Relaxed structures: Fm-3m Pt(100) on R-3m LaCuO2(01-12)

6 cells of Pt(100) on 2 of LaCuO2(01-12), with [001] along [2-1-10]; the film is strained by +2.6% and −2.6% in the plane and +0.5% along its normal. The learned potential PET-MAD placed the film on the substrate, for up to three pairs of terminations. DFT then relaxed up to 6 Å on each side of the interface, with the rest of the substrate held and the rest of the film rigid, and the same atoms of each slab alone.

The interface (Cu12La12O24Pt36), relaxed in r2SCAN+rVV10:
84
Lattice="3.8319 0 0 0 12.1079 0 0 0 43.2" pbc="T T F"
O 0.004 4.649 7.477
O 0.004 10.703 7.477
La 1.919 5.849 7.961
La 1.919 11.903 7.961
Cu 0.006 2.964 8.053
Cu 0.006 9.018 8.053
O 0.005 1.242 8.556
O 0.005 7.296 8.556
O 1.921 5.856 10.311
O 1.921 11.91 10.311
La 0 1.182 10.955
Cu 1.92 4.185 10.98
La 0 7.236 10.955
Cu 1.92 10.239 10.98
O 1.917 2.508 11.626
O 1.917 8.562 11.626
O 0 1.064 13.389
O 0 7.118 13.389
La 1.916 2.416 14.046
Cu 0 5.443 14.046
La 1.916 8.47 14.046
Cu 0 11.497 14.046
O 0 3.768 14.704
O 0 9.822 14.704
O 1.916 2.276 16.478
O 1.916 8.33 16.478
Cu 1.916 0.602 17.135
La 0 3.628 17.135
Cu 1.916 6.655 17.135
La 0 9.682 17.135
O 1.916 4.981 17.793
O 1.916 11.034 17.793
O 0.075 3.494 19.573
O 3.758 9.548 19.573
Cu 3.808 1.825 20.211
La 2.009 4.85 20.23
Cu 0.024 7.879 20.211
La 1.824 10.904 20.23
O 3.714 0.167 20.878
O 0.119 6.221 20.878
O 2.112 4.778 22.638
O 1.722 10.831 22.638
La 3.63 0.063 23.303
La 0.204 6.116 23.303
Cu 1.953 3.2 23.507
Cu 1.882 9.254 23.506
O 1.65 1.459 23.854
O 2.186 7.513 23.856
Pt 0.974 1.568 25.861
Pt 2.916 3.619 25.949
Pt 2.868 7.622 25.861
Pt 0.927 9.673 25.95
Pt 0.969 5.545 26.099
Pt 2.875 11.599 26.099
Pt 2.941 1.536 27.899
Pt 0.993 3.494 27.936
Pt 0.902 7.589 27.899
Pt 2.849 9.548 27.937
Pt 2.874 5.569 27.974
Pt 0.969 11.623 27.974
Pt 0.988 1.498 29.905
Pt 2.894 3.512 29.889
Pt 0.958 5.532 29.895
Pt 2.854 7.552 29.905
Pt 0.949 9.566 29.889
Pt 2.885 11.586 29.895
Pt 2.88 1.488 31.849
Pt 0.964 3.506 31.849
Pt 2.88 5.524 31.849
Pt 0.964 7.542 31.849
Pt 2.88 9.56 31.849
Pt 0.964 11.578 31.849
Pt 0.965 1.485 33.816
Pt 2.881 3.503 33.816
Pt 0.965 5.521 33.816
Pt 2.881 7.539 33.816
Pt 0.965 9.557 33.816
Pt 2.881 11.575 33.816
Pt 2.882 1.484 35.736
Pt 0.966 3.502 35.736
Pt 2.882 5.521 35.736
Pt 0.966 7.538 35.736
Pt 2.882 9.556 35.736
Pt 0.966 11.574 35.736

The strained slab of Fm-3m Pt(100) alone (Pt36), relaxed in r2SCAN+rVV10:
36
Lattice="3.8319 0 0 0 12.1079 0 0 0 23.04" pbc="T T F"
Pt 0.971 1.498 6.679
Pt 2.886 3.516 6.679
Pt 0.971 5.534 6.68
Pt 2.886 7.552 6.679
Pt 0.971 9.569 6.679
Pt 2.887 11.588 6.679
Pt 2.887 1.492 8.592
Pt 0.971 3.51 8.592
Pt 2.887 5.528 8.592
Pt 0.971 7.546 8.592
Pt 2.887 9.564 8.592
Pt 0.971 11.582 8.592
Pt 0.97 1.484 10.543
Pt 2.886 3.502 10.543
Pt 0.97 5.519 10.543
Pt 2.886 7.537 10.543
Pt 0.97 9.556 10.543
Pt 2.886 11.574 10.543
Pt 2.886 1.479 12.5
Pt 0.97 3.497 12.5
Pt 2.886 5.515 12.5
Pt 0.97 7.533 12.5
Pt 2.886 9.551 12.5
Pt 0.97 11.569 12.5
Pt 0.972 1.476 14.468
Pt 2.888 3.494 14.468
Pt 0.972 5.512 14.468
Pt 2.888 7.53 14.468
Pt 0.972 9.548 14.468
Pt 2.888 11.566 14.468
Pt 2.889 1.476 16.388
Pt 0.973 3.494 16.388
Pt 2.889 5.512 16.388
Pt 0.973 7.53 16.388
Pt 2.889 9.548 16.388
Pt 0.973 11.566 16.388
